Relaxed structures from a DFT study of Cr on Ir's site at the 1/2⟨110⟩ 60° dislocation in Ir (Fm-3m)

They can include metastable forms and reference structures, such as a clean host or a free molecule. Learned potentials proposed many of the starting structures, and made any amorphous part.

The defect in the dipole's cell (CrIr629, net moment 0.9 μB), relaxed in PBEsol with the first 426 atoms held:
630
Lattice="41.2196 0 -0.6772 1.2199 26.5685 0.7014 0 0 8.1259" pbc="T T T"
Ir 24.336 1.26 -0.314
Ir 26.027 3.374 -0.24
Ir 32.51 5.323 -0.163
Ir 27.737 5.492 -0.171
Ir 22.82 5.698 -0.175
Ir 40.429 3.069 -0.131
Ir 37.247 5.254 -0.142
Ir 34.148 7.5 -0.118
Ir 38.822 7.468 -0.115
Ir 29.502 7.641 -0.119
Ir 24.94 7.872 -0.109
Ir 20.484 8.04 -0.073
Ir 35.735 9.694 -0.085
Ir 40.367 9.702 -0.11
Ir 31.114 9.81 -0.072
Ir 26.536 10.019 -0.053
Ir 16.011 7.983 0.024
Ir 21.998 10.23 -0.01
Ir 28.119 12.183 -0.007
Ir 23.564 12.403 0.025
Ir 17.475 10.246 0.074
Ir 19.005 12.484 0.07
Ir 25.146 14.57 0.064
Ir 15.953 14.682 0.139
Ir 20.551 14.695 0.09
Ir 22.118 16.889 0.12
Ir 12.946 10.178 0.213
Ir 14.444 12.432 0.158
Ir 11.351 14.57 0.23
Ir 23.715 19.074 0.159
Ir 11.497 7.925 0.259
Ir 9.859 12.287 0.304
Ir 23.893 25.694 0.313
Ir 8.376 9.992 0.387
Ir 5.27 12.09 0.448
Ir 6.76 14.384 0.36
Ir 2.274 7.549 0.544
Ir 6.922 7.704 0.468
Ir 3.773 9.811 0.503
Ir 2.463 0.949 0.604
Ir 3.997 3.19 0.607
Ir 0.762 5.301 0.563
Ir 5.506 5.436 0.586
Ir 0.671 11.952 0.553
Ir 7.292 1.122 0.678
Ir 8.803 3.365 0.669
Ir 10.305 5.602 0.677
Ir 12.145 1.304 0.775
Ir 17.028 1.386 0.948
Ir 13.699 3.519 0.879
Ir 21.9 1.357 1.022
Ir 18.641 3.585 1.041
Ir 23.597 3.489 1.104
Ir 15.245 5.711 1.092
Ir 34.88 5.274 1.2
Ir 39.614 5.263 1.228
Ir 30.131 5.398 1.186
Ir 25.317 5.599 1.183
Ir 20.22 5.746 1.175
Ir 36.484 7.469 1.239
Ir 41.159 7.496 1.235
Ir 31.819 7.558 1.235
Ir 27.206 7.746 1.238
Ir 18.258 8.008 1.315
Ir 22.705 7.995 1.259
Ir 33.421 9.737 1.276
Ir 38.051 9.682 1.26
Ir 28.818 9.905 1.289
Ir 24.265 10.141 1.319
Ir 19.733 10.259 1.379
Ir 25.842 12.299 1.363
Ir 21.284 12.469 1.398
Ir 22.851 14.649 1.43
Ir 5.482 23.209 1.39
Ir 6.988 25.452 1.382
Ir 13.752 7.978 1.495
Ir 15.216 10.219 1.49
Ir 16.726 12.467 1.462
Ir 13.652 14.636 1.533
Ir 18.251 14.704 1.465
Ir 24.428 16.827 1.468
Ir 15.171 16.891 1.512
Ir 19.802 16.921 1.481
Ir 12.038 19.034 1.535
Ir 16.707 19.131 1.51
Ir 21.382 19.122 1.511
Ir 8.789 21.141 1.481
Ir 13.537 21.285 1.504
Ir 18.272 21.353 1.531
Ir 10.291 23.387 1.456
Ir 15.081 23.522 1.514
Ir 11.82 25.629 1.454
Ir 12.154 12.372 1.579
Ir 9.054 14.484 1.645
Ir 10.546 16.768 1.584
Ir 7.398 18.868 1.626
Ir 23.007 21.306 1.554
Ir 24.653 23.467 1.613
Ir 19.867 23.557 1.579
Ir 16.652 25.742 1.564
Ir 21.483 25.749 1.647
Ir 9.222 7.81 1.74
Ir 10.664 10.097 1.656
Ir 7.565 12.187 1.735
Ir 5.95 16.577 1.71
Ir 6.079 9.893 1.807
Ir 4.466 14.286 1.794
Ir 1.602 3.119 1.934
Ir 3.131 5.362 1.928
Ir 4.603 7.618 1.871
Ir 1.461 9.747 1.895
Ir 2.972 12.011 1.86
Ir 4.875 1.031 1.997
Ir 6.399 3.274 1.99
Ir 7.892 5.521 1.958
Ir 9.719 1.218 2.072
Ir 11.224 3.461 2.081
Ir 14.583 1.353 2.225
Ir 19.468 1.397 2.347
Ir 16.165 3.555 2.34
Ir 12.782 5.647 2.277
Ir 24.336 1.26 2.395
Ir 21.138 3.581 2.435
Ir 26.027 3.374 2.469
Ir 32.51 5.323 2.546
Ir 27.737 5.492 2.538
Ir 17.706 5.741 2.507
Ir 22.82 5.698 2.534
Ir 40.429 3.069 2.577
Ir 37.247 5.254 2.567
Ir 34.148 7.5 2.59
Ir 38.822 7.468 2.594
Ir 29.502 7.641 2.589
Ir 24.94 7.872 2.6
Ir 20.484 8.04 2.636
Ir 35.735 9.694 2.624
Ir 40.367 9.702 2.598
Ir 31.114 9.81 2.636
Ir 16.011 7.983 2.732
Ir 26.536 10.019 2.656
Ir 21.998 10.23 2.698
Ir 28.119 12.183 2.702
Ir 23.564 12.403 2.733
Ir 4.559 25.355 2.693
Ir 17.475 10.246 2.783
Ir 19.005 12.484 2.778
Ir 25.146 14.57 2.772
Ir 15.953 14.682 2.848
Ir 20.551 14.695 2.799
Ir 17.486 16.921 2.847
Ir 22.118 16.889 2.828
Ir 6.395 21.055 2.807
Ir 11.166 21.22 2.848
Ir 7.888 23.301 2.78
Ir 12.688 23.464 2.837
Ir 9.407 25.544 2.772
Ir 12.946 10.178 2.922
Ir 14.444 12.432 2.867
Ir 11.351 14.57 2.938
Ir 12.857 16.839 2.896
Ir 9.711 18.96 2.923
Ir 14.371 19.093 2.871
Ir 19.045 19.142 2.863
Ir 23.715 19.074 2.867
Ir 15.905 21.333 2.87
Ir 20.639 21.343 2.898
Ir 17.475 23.554 2.904
Ir 14.233 25.7 2.857
Ir 11.497 7.925 2.968
Ir 9.859 12.287 3.013
Ir 8.244 16.68 2.993
Ir 22.258 23.529 2.953
Ir 23.893 25.694 3.022
Ir 19.07 25.762 2.969
Ir 8.376 9.992 3.096
Ir 6.76 14.384 3.069
Ir 5.106 18.754 3.079
Ir 6.922 7.704 3.177
Ir 3.773 9.811 3.212
Ir 5.27 12.09 3.156
Ir 2.463 0.949 3.312
Ir 3.997 3.19 3.316
Ir 0.762 5.301 3.272
Ir 5.506 5.436 3.295
Ir 2.274 7.549 3.253
Ir 0.671 11.952 3.262
Ir 7.292 1.122 3.386
Ir 8.803 3.365 3.377
Ir 10.305 5.602 3.386
Ir 12.145 1.304 3.484
Ir 13.699 3.519 3.587
Ir 17.028 1.386 3.657
Ir 21.9 1.357 3.731
Ir 18.641 3.585 3.749
Ir 23.597 3.489 3.813
Ir 15.245 5.711 3.801
Ir 34.88 5.274 3.908
Ir 39.614 5.263 3.937
Ir 30.131 5.398 3.894
Ir 25.317 5.599 3.892
Ir 20.22 5.746 3.883
Ir 36.484 7.469 3.947
Ir 41.159 7.496 3.944
Ir 31.819 7.558 3.943
Ir 27.206 7.746 3.947
Ir 18.258 8.008 4.023
Ir 22.705 7.995 3.968
Ir 33.421 9.737 3.985
Ir 38.051 9.682 3.968
Ir 28.818 9.905 3.998
Ir 24.265 10.141 4.028
Ir 19.733 10.259 4.088
Ir 25.842 12.299 4.071
Ir 21.284 12.469 4.106
Ir 22.851 14.649 4.139
Ir 5.482 23.209 4.098
Ir 6.988 25.452 4.091
Ir 13.752 7.978 4.203
Ir 15.216 10.219 4.199
Ir 16.726 12.467 4.17
Ir 13.652 14.636 4.241
Ir 18.251 14.704 4.174
Ir 24.428 16.827 4.177
Ir 15.171 16.891 4.221
Ir 19.802 16.921 4.19
Ir 12.038 19.034 4.244
Ir 16.707 19.132 4.218
Ir 21.382 19.122 4.219
Ir 8.789 21.141 4.19
Ir 13.537 21.285 4.213
Ir 18.272 21.353 4.239
Ir 10.291 23.387 4.164
Ir 15.081 23.522 4.222
Ir 11.82 25.629 4.163
Ir 12.154 12.372 4.288
Ir 10.546 16.768 4.292
Ir 7.398 18.868 4.335
Ir 23.007 21.306 4.263
Ir 24.653 23.467 4.322
Ir 19.867 23.557 4.287
Ir 16.652 25.742 4.273
Ir 9.222 7.81 4.449
Ir 10.664 10.097 4.365
Ir 7.565 12.187 4.444
Ir 9.054 14.484 4.353
Ir 5.95 16.577 4.419
Ir 21.483 25.749 4.355
Ir 6.079 9.893 4.516
Ir 4.466 14.286 4.503
Ir 1.602 3.119 4.642
Ir 3.131 5.362 4.637
Ir 4.603 7.618 4.579
Ir 1.461 9.747 4.604
Ir 2.972 12.011 4.569
Ir 4.875 1.031 4.705
Ir 6.399 3.274 4.699
Ir 7.892 5.521 4.667
Ir 9.719 1.218 4.78
Ir 11.224 3.461 4.79
Ir 14.583 1.353 4.933
Ir 16.165 3.555 5.048
Ir 12.782 5.647 4.985
Ir 24.336 1.26 5.103
Ir 19.468 1.397 5.056
Ir 21.138 3.581 5.144
Ir 26.027 3.374 5.178
Ir 27.737 5.492 5.246
Ir 17.706 5.741 5.216
Ir 22.82 5.698 5.243
Ir 40.429 3.069 5.286
Ir 32.51 5.323 5.254
Ir 37.247 5.254 5.275
Ir 34.148 7.5 5.299
Ir 38.822 7.468 5.302
Ir 29.502 7.641 5.298
Ir 24.94 7.872 5.308
Ir 20.484 8.04 5.344
Ir 35.735 9.694 5.333
Ir 40.367 9.702 5.307
Ir 31.114 9.81 5.345
Ir 16.011 7.983 5.441
Ir 26.536 10.019 5.365
Ir 21.998 10.23 5.407
Ir 28.119 12.183 5.411
Ir 23.564 12.403 5.442
Ir 4.559 25.355 5.402
Ir 17.475 10.246 5.492
Ir 19.005 12.484 5.487
Ir 25.146 14.57 5.481
Ir 20.551 14.695 5.508
Ir 22.118 16.889 5.537
Ir 6.395 21.055 5.516
Ir 7.888 23.301 5.489
Ir 12.688 23.464 5.546
Ir 9.407 25.544 5.481
Ir 12.946 10.178 5.63
Ir 14.444 12.432 5.576
Ir 11.351 14.57 5.647
Ir 15.953 14.682 5.556
Ir 12.857 16.839 5.605
Ir 17.486 16.921 5.556
Ir 9.711 18.96 5.631
Ir 14.371 19.093 5.58
Ir 19.045 19.142 5.572
Ir 23.715 19.074 5.576
Ir 11.166 21.22 5.557
Ir 15.905 21.333 5.579
Ir 20.639 21.343 5.607
Ir 17.475 23.554 5.613
Ir 14.233 25.7 5.565
Ir 11.497 7.925 5.676
Ir 9.859 12.287 5.722
Ir 8.244 16.68 5.702
Ir 22.258 23.529 5.662
Ir 23.893 25.694 5.73
Ir 19.07 25.762 5.678
Ir 8.376 9.992 5.804
Ir 6.76 14.384 5.778
Ir 5.106 18.754 5.788
Ir 6.922 7.704 5.885
Ir 3.773 9.811 5.921
Ir 5.27 12.09 5.865
Ir 2.463 0.949 6.021
Ir 3.997 3.19 6.024
Ir 0.762 5.301 5.981
Ir 5.506 5.436 6.003
Ir 2.274 7.549 5.961
Ir 0.671 11.952 5.971
Ir 7.292 1.122 6.095
Ir 8.803 3.365 6.086
Ir 10.305 5.602 6.094
Ir 12.145 1.304 6.192
Ir 13.699 3.519 6.296
Ir 17.028 1.386 6.366
Ir 21.9 1.357 6.439
Ir 23.597 3.489 6.521
Ir 18.641 3.585 6.458
Ir 15.245 5.711 6.509
Ir 34.88 5.274 6.617
Ir 39.614 5.263 6.645
Ir 30.131 5.398 6.603
Ir 25.317 5.599 6.6
Ir 20.22 5.746 6.592
Ir 36.484 7.469 6.656
Ir 41.159 7.496 6.652
Ir 31.819 7.558 6.652
Ir 27.206 7.746 6.655
Ir 18.258 8.008 6.732
Ir 22.705 7.995 6.677
Ir 33.421 9.737 6.694
Ir 38.051 9.682 6.677
Ir 28.818 9.905 6.707
Ir 24.265 10.141 6.737
Ir 19.733 10.259 6.796
Ir 25.842 12.299 6.78
Ir 21.284 12.469 6.815
Ir 22.851 14.649 6.848
Ir 5.482 23.209 6.807
Ir 6.988 25.452 6.799
Ir 13.752 7.978 6.912
Ir 15.216 10.219 6.908
Ir 16.726 12.467 6.879
Ir 18.251 14.704 6.882
Ir 24.428 16.827 6.886
Ir 15.171 16.891 6.929
Ir 19.802 16.921 6.899
Ir 16.707 19.132 6.927
Ir 21.382 19.122 6.928
Ir 8.789 21.141 6.899
Ir 13.537 21.285 6.922
Ir 18.272 21.353 6.948
Ir 10.291 23.387 6.873
Ir 15.081 23.522 6.931
Ir 11.82 25.629 6.871
Ir 12.154 12.372 6.997
Ir 13.652 14.636 6.95
Ir 10.546 16.768 7.001
Ir 7.398 18.868 7.043
Ir 12.038 19.034 6.952
Ir 23.007 21.306 6.971
Ir 24.653 23.467 7.03
Ir 19.867 23.557 6.996
Ir 16.652 25.742 6.982
Ir 10.664 10.097 7.074
Ir 9.054 14.484 7.062
Ir 5.95 16.577 7.128
Ir 21.483 25.749 7.064
Ir 9.222 7.81 7.158
Ir 6.079 9.893 7.224
Ir 7.565 12.187 7.153
Ir 4.466 14.286 7.211
Ir 3.131 5.362 7.346
Ir 4.603 7.618 7.288
Ir 1.461 9.747 7.313
Ir 2.972 12.011 7.277
Ir 4.875 1.031 7.414
Ir 1.602 3.119 7.351
Ir 6.399 3.274 7.407
Ir 7.892 5.521 7.376
Ir 9.719 1.218 7.489
Ir 11.224 3.461 7.498
Ir 14.583 1.353 7.642
Ir 12.782 5.647 7.694
Ir 19.468 1.397 7.765
Ir 16.165 3.555 7.757
Ir 21.138 3.581 7.852
Ir 17.706 5.741 7.925
Ir 4.559 25.355 8.11
Ir 6.395 21.055 8.225
Ir 7.888 23.301 8.198
Ir 9.407 25.544 8.19
Ir 12.857 16.839 8.313
Ir 17.486 16.921 8.265
Ir 9.711 18.96 8.34
Ir 14.371 19.093 8.289
Ir 19.045 19.142 8.28
Ir 11.166 21.22 8.266
Ir 15.905 21.333 8.287
Ir 20.639 21.343 8.316
Ir 12.688 23.464 8.254
Ir 17.475 23.554 8.321
Ir 14.233 25.7 8.274
Ir 8.244 16.68 8.411
Ir 22.258 23.529 8.371
Ir 19.07 25.762 8.387
Ir 5.106 18.754 8.497
Ir 34.023 0.869 -0.261
Ir 29.194 1.036 -0.291
Ir 38.849 0.854 -0.189
Ir 35.643 3.056 -0.192
Ir 30.856 3.168 -0.223
Ir 37.291 11.904 -0.064
Ir 38.821 14.137 -0.054
Ir 40.335 16.382 -0.075
Ir 41.8 18.628 -0.055
Ir 32.693 11.984 -0.032
Ir 34.265 14.16 0.003
Ir 29.708 14.349 0.036
Ir 35.819 16.368 0.026
Ir 31.285 16.509 0.081
Ir 26.727 16.74 0.108
Ir 37.291 18.616 0.099
Ir 32.855 18.651 0.142
Ir 28.339 18.901 0.158
Cr 35.256 20.858 0.217
Ir 30.194 21.046 0.211
Ir 25.383 21.24 0.206
Ir 40.237 20.884 0.272
Ir 36.786 22.979 0.33
Ir 31.918 23.145 0.285
Ir 27.058 23.378 0.269
Ir 28.736 25.495 0.338
Ir 3.663 16.477 0.445
Ir 38.483 25.224 0.433
Ir 33.606 25.27 0.369
Ir 2.171 14.211 0.516
Ir 41.78 23.071 0.471
Ir 36.431 0.846 1.122
Ir 31.612 0.938 1.075
Ir 26.768 1.149 1.052
Ir 33.253 3.096 1.144
Ir 28.449 3.263 1.122
Ir 38.035 3.049 1.188
Ir 34.992 11.926 1.308
Ir 39.589 11.916 1.265
Ir 30.401 12.073 1.334
Ir 36.544 14.131 1.332
Ir 41.102 14.162 1.254
Ir 38.076 16.366 1.336
Ir 3.973 20.986 1.341
Ir 2.131 25.278 1.272
Ir 31.985 14.239 1.375
Ir 27.43 14.465 1.405
Ir 33.556 16.406 1.411
Ir 39.54 18.626 1.401
Ir 29.012 16.63 1.451
Ir 35.069 18.615 1.468
Ir 30.613 18.783 1.507
Ir 26.035 19 1.513
Ir 32.678 20.934 1.567
Ir 37.764 20.866 1.585
Ir 27.773 21.151 1.563
Ir 34.362 23.019 1.647
Ir 29.48 23.27 1.629
Ir 39.318 23.036 1.74
Ir 36.031 25.214 1.744
Ir 31.17 25.378 1.704
Ir 26.311 25.604 1.682
Ir 40.911 25.24 1.85
Ir 0.051 0.888 1.906
Ir 1.383 16.411 1.885
Ir 2.837 18.653 1.851
Ir 34.023 0.871 2.447
Ir 29.192 1.037 2.417
Ir 1.489 20.937 2.431
Ir 38.851 0.855 2.52
Ir 35.644 3.057 2.517
Ir 30.858 3.163 2.488
Ir 37.291 11.906 2.645
Ir 40.336 16.382 2.633
Ir 32.693 11.983 2.676
Ir 38.822 14.138 2.654
Ir 34.264 14.158 2.71
Ir 29.708 14.35 2.745
Ir 35.819 16.353 2.735
Ir 41.802 18.626 2.651
Ir 3.05 23.118 2.665
Ir 31.286 16.508 2.789
Ir 26.726 16.74 2.816
Ir 32.854 18.643 2.849
Ir 37.294 18.593 2.802
Ir 28.337 18.901 2.866
Ir 35.27 20.868 2.874
Ir 30.167 21.046 2.923
Ir 25.385 21.241 2.915
Ir 40.265 20.885 2.989
Ir 36.841 23.017 3.044
Ir 31.91 23.147 2.995
Ir 27.059 23.379 2.977
Ir 28.736 25.496 3.046
Ir 38.468 25.214 3.136
Ir 33.597 25.279 3.083
Ir 2.171 14.211 3.224
Ir 3.663 16.477 3.153
Ir 41.793 23.077 3.181
Ir 36.432 0.845 3.83
Ir 31.614 0.933 3.786
Ir 26.768 1.148 3.761
Ir 28.448 3.263 3.831
Ir 38.034 3.048 3.897
Ir 33.253 3.095 3.853
Ir 34.991 11.926 4.017
Ir 39.589 11.917 3.974
Ir 30.401 12.072 4.043
Ir 36.544 14.132 4.042
Ir 41.102 14.162 3.963
Ir 38.079 16.365 4.045
Ir 3.969 20.985 4.05
Ir 2.135 25.281 3.981
Ir 31.985 14.237 4.083
Ir 27.43 14.465 4.114
Ir 33.556 16.404 4.121
Ir 39.541 18.625 4.109
Ir 29.012 16.63 4.16
Ir 35.073 18.592 4.189
Ir 30.614 18.785 4.216
Ir 26.034 18.999 4.222
Ir 32.643 20.93 4.277
Ir 37.786 20.862 4.293
Ir 27.77 21.151 4.273
Ir 29.473 23.273 4.34
Ir 34.35 23.032 4.369
Ir 31.165 25.377 4.413
Ir 26.311 25.604 4.391
Ir 39.323 23.042 4.451
Ir 36.028 25.215 4.452
Ir 0.051 0.888 4.614
Ir 1.383 16.41 4.594
Ir 2.838 18.652 4.56
Ir 40.914 25.242 4.557
Ir 29.192 1.037 5.127
Ir 1.487 20.936 5.141
Ir 34.023 0.87 5.159
Ir 38.852 0.856 5.228
Ir 35.644 3.057 5.225
Ir 30.857 3.166 5.194
Ir 40.337 16.381 5.342
Ir 37.29 11.907 5.352
Ir 32.693 11.983 5.385
Ir 38.822 14.137 5.364
Ir 34.264 14.158 5.421
Ir 35.82 16.355 5.439
Ir 41.802 18.623 5.36
Ir 3.046 23.118 5.374
Ir 29.709 14.35 5.453
Ir 31.286 16.508 5.499
Ir 26.726 16.739 5.525
Ir 37.294 18.595 5.515
Ir 32.854 18.643 5.559
Ir 28.337 18.901 5.575
Ir 30.167 21.045 5.625
Ir 25.385 21.24 5.623
Ir 35.272 20.881 5.691
Ir 40.262 20.884 5.687
Ir 31.908 23.145 5.703
Ir 27.058 23.379 5.687
Ir 36.844 23.024 5.756
Ir 38.47 25.217 5.848
Ir 33.595 25.277 5.784
Ir 28.736 25.495 5.756
Ir 2.17 14.211 5.933
Ir 3.663 16.477 5.862
Ir 41.786 23.076 5.89
Ir 36.432 0.845 6.538
Ir 31.613 0.937 6.495
Ir 26.768 1.149 6.47
Ir 28.449 3.263 6.54
Ir 38.035 3.049 6.605
Ir 33.252 3.096 6.562
Ir 34.992 11.926 6.726
Ir 39.589 11.916 6.683
Ir 41.101 14.162 6.672
Ir 2.134 25.281 6.69
Ir 30.401 12.072 6.751
Ir 36.543 14.13 6.752
Ir 31.984 14.238 6.793
Ir 27.43 14.466 6.822
Ir 33.556 16.404 6.831
Ir 38.077 16.366 6.755
Ir 39.539 18.632 6.82
Ir 3.969 20.986 6.757
Ir 29.012 16.63 6.868
Ir 35.068 18.598 6.903
Ir 30.614 18.784 6.924
Ir 26.035 19 6.931
Ir 32.68 20.937 6.986
Ir 37.759 20.871 7.005
Ir 27.772 21.151 6.983
Ir 29.478 23.269 7.049
Ir 34.381 23.009 7.099
Ir 31.17 25.377 7.122
Ir 26.311 25.604 7.1
Ir 39.313 23.04 7.161
Ir 36.034 25.214 7.165
Ir 0.051 0.888 7.323
Ir 1.383 16.411 7.303
Ir 2.837 18.653 7.269
Ir 40.912 25.24 7.266
Ir 1.484 20.938 7.848
Ir 3.047 23.117 8.083
